Relaxed structures from a DFT study of these cases:
- F in place of one Al atom in the top plane of the Al-terminated θ-CuAl2(001) surface
- F in place of one Al atom 2.3 Å below the Al-terminated θ-CuAl2(001) surface
- F in place of one Al atom 4.7 Å below the Al-terminated θ-CuAl2(001) surface

They can include metastable forms, forms that only their symmetry keeps from distorting, and reference structures, such as a clean host or a free molecule. Many lattices were held, and may come from another functional. Learned potentials proposed many of the starting structures, and made any amorphous part.

A slab (47 Al, 20 Cu and 1 F atoms), relaxed in rev-vdW-DF2 with the first 24 atoms held:
68
Lattice="8.5418 0 0 0 8.5418 0 0 0 25.7" pbc="T T F"
Al 2.135 0.783 5.5
Al 5.054 2.135 5.5
Al 7.758 2.135 5.5
Al 2.135 3.488 5.5
Al 6.406 5.054 5.5
Al 0.783 6.406 5.5
Al 3.488 6.406 5.5
Al 6.406 7.758 5.5
Cu 0 0 6.717
Cu 4.271 0 6.717
Cu 0 4.271 6.717
Cu 4.271 4.271 6.717
Al 6.406 0.783 7.934
Al 0.783 2.135 7.934
Al 3.488 2.135 7.934
Al 6.406 3.488 7.934
Al 2.135 5.054 7.934
Al 5.054 6.406 7.934
Al 7.758 6.406 7.934
Al 2.135 7.758 7.934
Cu 0 0 9.15
Cu 4.271 0 9.15
Cu 0 4.271 9.15
Cu 4.271 4.271 9.15
Al 2.142 0.778 10.347
Al 6.402 7.752 10.336
Al 5.038 2.134 10.367
Al 7.758 2.14 10.358
Al 2.133 3.491 10.361
Al 6.406 5.044 10.355
Al 0.771 6.397 10.36
Al 3.497 6.401 10.355
Cu 0.001 8.539 11.541
Cu 4.273 4.268 11.577
Cu 8.54 4.269 11.572
Cu 4.277 8.532 11.562
Al 0.797 2.147 12.745
Al 2.152 7.734 12.718
Al 6.403 0.769 12.757
Al 3.511 2.128 12.766
Al 6.408 3.507 12.798
Al 2.147 5.03 12.779
Al 5.037 6.389 12.798
Al 7.722 6.391 12.774
Cu 0.007 8.526 13.92
Cu 4.275 4.257 14.031
Cu 8.531 4.28 14.016
Cu 4.275 8.515 13.99
Al 0.963 6.403 15.029
Al 2.163 0.807 15.093
Al 5.085 2.103 15.125
Al 7.787 2.121 15.116
Al 2.118 3.496 15.182
Al 6.427 7.737 15.165
Al 6.402 5.055 15.266
Al 3.731 6.376 15.365
Cu 0.089 8.517 16.328
Cu 4.341 0.047 16.464
Cu 4.303 4.144 16.529
Cu 8.507 4.28 16.54
Al 6.424 3.115 17.416
Al 7.933 6.459 17.412
Al 2.202 7.754 17.416
Al 0.69 2.08 17.506
Al 3.346 2.075 17.473
Al 2.163 5.11 17.45
Al 6.523 0.443 17.626
F 6.898 7.327 18.663

A slab (47 Al, 20 Cu and 1 F atoms), relaxed in rev-vdW-DF2 with the first 24 atoms held:
68
Lattice="8.5418 0 0 0 8.5418 0 0 0 25.7" pbc="T T F"
Al 2.135 0.783 5.5
Al 5.054 2.135 5.5
Al 7.758 2.135 5.5
Al 2.135 3.488 5.5
Al 6.406 5.054 5.5
Al 0.783 6.406 5.5
Al 3.488 6.406 5.5
Al 6.406 7.758 5.5
Cu 0 0 6.717
Cu 4.271 0 6.717
Cu 0 4.271 6.717
Cu 4.271 4.271 6.717
Al 6.406 0.783 7.934
Al 0.783 2.135 7.934
Al 3.488 2.135 7.934
Al 6.406 3.488 7.934
Al 2.135 5.054 7.934
Al 5.054 6.406 7.934
Al 7.758 6.406 7.934
Al 2.135 7.758 7.934
Cu 0 0 9.15
Cu 4.271 0 9.15
Cu 0 4.271 9.15
Cu 4.271 4.271 9.15
Al 6.406 5.052 10.345
Al 6.405 7.761 10.344
Al 2.14 0.777 10.353
Al 5.04 2.135 10.368
Al 7.764 2.136 10.364
Al 2.14 3.493 10.353
Al 0.776 6.406 10.361
Al 3.501 6.406 10.358
Cu 0.004 0.001 11.559
Cu 4.278 0.001 11.565
Cu 0.004 4.271 11.56
Cu 4.278 4.27 11.565
Al 0.8 2.136 12.744
Al 2.154 5.058 12.749
Al 2.154 7.755 12.749
Al 6.412 0.767 12.778
Al 3.515 2.136 12.766
Al 6.412 3.505 12.778
Al 5.047 6.406 12.779
Al 7.728 6.407 12.772
Cu 0.005 4.283 13.973
Cu 4.284 4.277 13.999
Cu 0.005 8.531 13.972
Cu 4.285 8.535 13.998
Al 2.156 0.791 15.128
Al 5.107 2.136 15.137
Al 7.812 2.136 15.132
Al 2.156 3.481 15.129
Al 0.913 6.407 15.062
Al 6.43 5.09 15.215
Al 6.43 7.724 15.215
Al 3.698 6.407 15.322
Cu 0.058 4.309 16.436
Cu 0.055 8.505 16.435
Cu 4.331 0.066 16.471
Cu 4.333 4.207 16.472
Al 6.489 0.845 17.426
Al 6.493 3.426 17.426
Al 2.228 5.079 17.428
Al 2.225 7.738 17.428
Al 0.77 2.135 17.476
Al 3.417 2.136 17.468
Al 8.159 6.406 17.602
F 7.331 6.408 19.078

A slab (47 Al, 20 Cu and 1 F atoms), relaxed in rev-vdW-DF2 with the first 24 atoms held:
68
Lattice="8.5418 0 0 0 8.5418 0 0 0 25.7" pbc="T T F"
Al 2.135 0.783 5.5
Al 5.054 2.135 5.5
Al 7.758 2.135 5.5
Al 2.135 3.488 5.5
Al 6.406 5.054 5.5
Al 0.783 6.406 5.5
Al 3.488 6.406 5.5
Al 6.406 7.758 5.5
Cu 0 0 6.717
Cu 4.271 0 6.717
Cu 0 4.271 6.717
Cu 4.271 4.271 6.717
Al 6.406 0.783 7.934
Al 0.783 2.135 7.934
Al 3.488 2.135 7.934
Al 6.406 3.488 7.934
Al 2.135 5.054 7.934
Al 5.054 6.406 7.934
Al 7.758 6.406 7.934
Al 2.135 7.758 7.934
Cu 0 0 9.15
Cu 4.271 0 9.15
Cu 0 4.271 9.15
Cu 4.271 4.271 9.15
Al 2.13 0.78 10.314
Al 2.131 3.491 10.315
Al 0.777 6.407 10.339
Al 3.467 6.407 10.344
Al 5.04 2.136 10.397
Al 7.767 2.136 10.371
Al 6.397 5.045 10.381
Al 6.398 7.77 10.382
Cu 4.249 4.288 11.579
Cu 8.532 4.295 11.579
Cu 4.25 8.527 11.578
Cu 8.532 8.52 11.578
Al 6.387 0.784 12.758
Al 0.773 2.137 12.75
Al 3.525 2.137 12.804
Al 6.387 3.493 12.76
Al 2.128 4.728 12.79
Al 5.037 6.408 12.781
Al 7.71 6.408 12.805
Al 2.128 8.087 12.789
F 1.98 6.408 13.546
Cu 8.51 0.075 14.008
Cu 8.51 4.199 14.009
Cu 4.3 4.275 14.049
Cu 4.301 8.541 14.047
Al 2.148 0.778 15.236
Al 4.996 2.137 15.242
Al 7.702 2.137 15.201
Al 2.148 3.498 15.238
Al 6.461 5.035 15.181
Al 6.461 7.781 15.177
Al 3.782 6.408 15.329
Cu 0.005 0.108 16.47
Cu 0.004 4.167 16.473
Cu 4.262 4.326 16.601
Cu 4.261 8.492 16.599
Al 8.098 6.409 17.159
Al 6.391 0.823 17.522
Al 0.848 2.137 17.527
Al 6.39 3.447 17.522
Al 3.481 2.138 17.557
Al 2.06 5.055 17.563
Al 5.458 6.41 17.565
Al 2.06 7.766 17.564

A slab (47 Al, 20 Cu and 1 F atoms), relaxed in rev-vdW-DF2 with the first 24 atoms held:
68
Lattice="8.5418 0 0 0 8.5418 0 0 0 25.7" pbc="T T F"
Al 2.135 0.783 5.5
Al 5.054 2.135 5.5
Al 7.758 2.135 5.5
Al 2.135 3.488 5.5
Al 6.406 5.054 5.5
Al 0.783 6.406 5.5
Al 3.488 6.406 5.5
Al 6.406 7.758 5.5
Cu 0 0 6.717
Cu 4.271 0 6.717
Cu 0 4.271 6.717
Cu 4.271 4.271 6.717
Al 6.406 0.783 7.934
Al 0.783 2.135 7.934
Al 3.488 2.135 7.934
Al 6.406 3.488 7.934
Al 2.135 5.054 7.934
Al 5.054 6.406 7.934
Al 7.758 6.406 7.934
Al 2.135 7.758 7.934
Cu 0 0 9.15
Cu 4.271 0 9.15
Cu 0 4.271 9.15
Cu 4.271 4.271 9.15
Al 2.132 0.774 10.366
Al 5.053 2.138 10.364
Al 7.767 2.135 10.365
Al 2.134 3.494 10.367
Al 6.416 5.045 10.375
Al 0.758 6.404 10.362
Al 3.467 6.402 10.365
Al 6.414 7.753 10.355
Cu 4.273 8.537 11.544
Cu 4.269 4.27 11.561
Cu 8.537 4.261 11.582
Cu 8.535 8.541 11.566
Al 6.409 0.789 12.731
Al 3.502 2.133 12.747
Al 5.113 6.398 12.697
Al 2.125 7.739 12.741
Al 0.78 2.13 12.765
Al 6.405 3.493 12.765
Al 2.127 5.052 12.762
Al 7.888 6.395 12.88
Cu 4.278 8.529 13.946
Cu 0.013 0.034 13.991
Cu 0.016 4.218 14.027
Cu 4.265 4.276 13.996
Al 5.014 2.13 15.136
Al 3.619 6.419 15.059
Al 6.455 7.749 15.113
Al 2.133 0.745 15.151
Al 7.715 2.125 15.178
Al 2.124 3.429 15.192
Al 6.435 5.018 15.159
F 1.913 6.366 15.69
Cu 4.257 8.504 16.414
Cu 8.511 0.062 16.474
Cu 8.483 4.155 16.541
Cu 4.168 4.31 16.502
Al 7.753 6.397 17.281
Al 1.968 5.374 17.363
Al 5.111 6.407 17.428
Al 6.348 0.751 17.469
Al 0.885 2.113 17.473
Al 3.558 2.107 17.491
Al 6.288 3.396 17.474
Al 2.118 8.123 17.746

A slab (47 Al, 20 Cu and 1 F atoms), relaxed in rev-vdW-DF2 with the first 24 atoms held:
68
Lattice="8.5418 0 0 0 8.5418 0 0 0 25.7" pbc="T T F"
Al 2.135 0.783 5.5
Al 5.054 2.135 5.5
Al 7.758 2.135 5.5
Al 2.135 3.488 5.5
Al 6.406 5.054 5.5
Al 0.783 6.406 5.5
Al 3.488 6.406 5.5
Al 6.406 7.758 5.5
Cu 0 0 6.717
Cu 4.271 0 6.717
Cu 0 4.271 6.717
Cu 4.271 4.271 6.717
Al 6.406 0.783 7.934
Al 0.783 2.135 7.934
Al 3.488 2.135 7.934
Al 6.406 3.488 7.934
Al 2.135 5.054 7.934
Al 5.054 6.406 7.934
Al 7.758 6.406 7.934
Al 2.135 7.758 7.934
Cu 0 0 9.15
Cu 4.271 0 9.15
Cu 0 4.271 9.15
Cu 4.271 4.271 9.15
Al 2.135 0.771 10.364
Al 5.058 2.135 10.372
Al 7.787 2.135 10.381
Al 2.135 3.499 10.363
Al 6.411 5.049 10.361
Al 0.755 6.406 10.364
Al 3.497 6.406 10.366
Al 6.412 7.763 10.36
Cu 4.285 0.012 11.565
Cu 8.535 0.011 11.582
Cu 4.285 4.257 11.565
Cu 8.534 4.258 11.582
Al 2.137 5.059 12.725
Al 5.078 6.405 12.742
Al 2.138 7.753 12.726
Al 6.408 0.768 12.805
Al 0.76 2.134 12.813
Al 3.486 2.134 12.783
Al 6.408 3.5 12.804
Al 7.811 6.405 12.816
Cu 0 4.276 14.038
Cu 4.263 4.273 14.001
Cu 0 8.533 14.038
Cu 4.264 8.535 14.002
Al 2.138 0.79 15.168
Al 5.009 2.133 15.195
Al 7.723 2.135 15.206
Al 2.135 3.473 15.167
Al 6.382 5.04 15.248
Al 3.859 6.404 15.23
Al 6.382 7.769 15.249
F 2.042 6.404 15.367
Al 0.221 6.405 15.54
Cu 8.498 0.08 16.549
Cu 8.497 4.188 16.549
Cu 4.217 4.304 16.551
Cu 4.223 8.499 16.556
Al 6.335 0.843 17.499
Al 0.839 2.134 17.541
Al 3.511 2.131 17.529
Al 6.331 3.436 17.504
Al 2.029 4.911 17.686
Al 2.031 7.906 17.69
Al 4.479 6.398 17.94

A slab (47 Al, 20 Cu and 1 F atoms), relaxed in rev-vdW-DF2 with the first 24 atoms held:
68
Lattice="8.5418 0 0 0 8.5418 0 0 0 25.7" pbc="T T F"
Al 2.135 0.783 5.5
Al 5.054 2.135 5.5
Al 7.758 2.135 5.5
Al 2.135 3.488 5.5
Al 6.406 5.054 5.5
Al 0.783 6.406 5.5
Al 3.488 6.406 5.5
Al 6.406 7.758 5.5
Cu 0 0 6.717
Cu 4.271 0 6.717
Cu 0 4.271 6.717
Cu 4.271 4.271 6.717
Al 6.406 0.783 7.934
Al 0.783 2.135 7.934
Al 3.488 2.135 7.934
Al 6.406 3.488 7.934
Al 2.135 5.054 7.934
Al 5.054 6.406 7.934
Al 7.758 6.406 7.934
Al 2.135 7.758 7.934
Cu 0 0 9.15
Cu 4.271 0 9.15
Cu 0 4.271 9.15
Cu 4.271 4.271 9.15
Al 7.74 2.135 10.33
Al 3.483 6.406 10.349
Al 2.133 0.781 10.362
Al 4.985 2.135 10.408
Al 2.134 3.488 10.362
Al 6.399 4.743 10.377
Al 0.819 6.406 10.371
Al 6.399 8.068 10.376
F 6.588 6.406 11.178
Cu 0.012 0.095 11.579
Cu 0.013 4.174 11.579
Cu 4.209 4.283 11.612
Cu 4.209 8.528 11.612
Al 6.357 0.775 12.837
Al 0.754 2.134 12.839
Al 3.473 2.134 12.802
Al 6.357 3.493 12.836
Al 2.025 5.034 12.806
Al 2.024 7.777 12.807
Al 4.719 6.405 12.919
Cu 8.461 0.018 14.012
Cu 8.462 4.25 14.012
Cu 4.176 0.008 14.071
Cu 4.176 4.259 14.07
Al 0.618 6.405 15.089
Al 2.041 0.782 15.237
Al 4.963 2.133 15.238
Al 7.668 2.134 15.204
Al 2.042 3.483 15.233
Al 6.343 5.071 15.188
Al 6.343 7.737 15.189
Al 3.338 6.403 15.31
Cu 8.444 0.011 16.505
Cu 8.443 4.257 16.502
Cu 4.179 4.291 16.561
Cu 4.179 8.517 16.562
Al 6.314 0.808 17.507
Al 0.723 2.135 17.497
Al 3.351 2.133 17.513
Al 6.314 3.459 17.506
Al 2 5.092 17.511
Al 5.111 6.403 17.498
Al 7.741 6.405 17.524
Al 2.002 7.71 17.511

A slab (47 Al, 20 Cu and 1 F atoms), relaxed in rev-vdW-DF2 with the first 24 atoms held:
68
Lattice="8.5418 0 0 0 8.5418 0 0 0 25.7" pbc="T T F"
Al 2.135 0.783 5.5
Al 5.054 2.135 5.5
Al 7.758 2.135 5.5
Al 2.135 3.488 5.5
Al 6.406 5.054 5.5
Al 0.783 6.406 5.5
Al 3.488 6.406 5.5
Al 6.406 7.758 5.5
Cu 0 0 6.717
Cu 4.271 0 6.717
Cu 0 4.271 6.717
Cu 4.271 4.271 6.717
Al 6.406 0.783 7.934
Al 0.783 2.135 7.934
Al 3.488 2.135 7.934
Al 6.406 3.488 7.934
Al 2.135 5.054 7.934
Al 5.054 6.406 7.934
Al 7.758 6.406 7.934
Al 2.135 7.758 7.934
Cu 0 0 9.15
Cu 4.271 0 9.15
Cu 0 4.271 9.15
Cu 4.271 4.271 9.15
Al 7.756 2.128 10.339
Al 6.412 5.061 10.341
Al 3.421 6.413 10.323
Al 2.123 0.77 10.378
Al 5.025 2.134 10.378
Al 2.131 3.489 10.352
Al 6.409 7.766 10.362
Al 0.642 6.408 10.457
Cu 8.522 4.221 11.549
Cu 8.514 0.036 11.583
Cu 4.264 4.301 11.558
Cu 4.258 8.531 11.584
Al 0.804 2.129 12.737
Al 6.412 3.445 12.738
Al 2.085 5.065 12.725
Al 4.934 6.43 12.72
Al 6.415 0.77 12.802
Al 3.528 2.14 12.772
Al 2.08 7.801 12.796
F 6.589 6.327 13.539
Cu 0.046 4.22 13.948
Cu 4.282 0.016 14.044
Cu 0.027 0.081 14.038
Cu 4.275 4.291 13.967
Al 2.176 3.51 15.148
Al 6.459 5.088 15.105
Al 0.837 6.442 15.059
Al 2.173 0.818 15.246
Al 5.072 2.178 15.187
Al 7.78 2.183 15.187
Al 3.533 6.437 15.187
Al 6.435 7.981 15.333
Cu 0.039 4.345 16.376
Cu 4.326 4.325 16.43
Cu 0.051 0.077 16.536
Cu 4.296 0.071 16.591
Al 5.173 6.434 17.429
Al 7.769 6.446 17.38
Al 2.161 7.627 17.442
Al 6.445 1.054 17.522
Al 3.458 2.24 17.484
Al 0.837 2.251 17.464
Al 6.464 3.671 17.498
Al 2.177 5.028 17.474
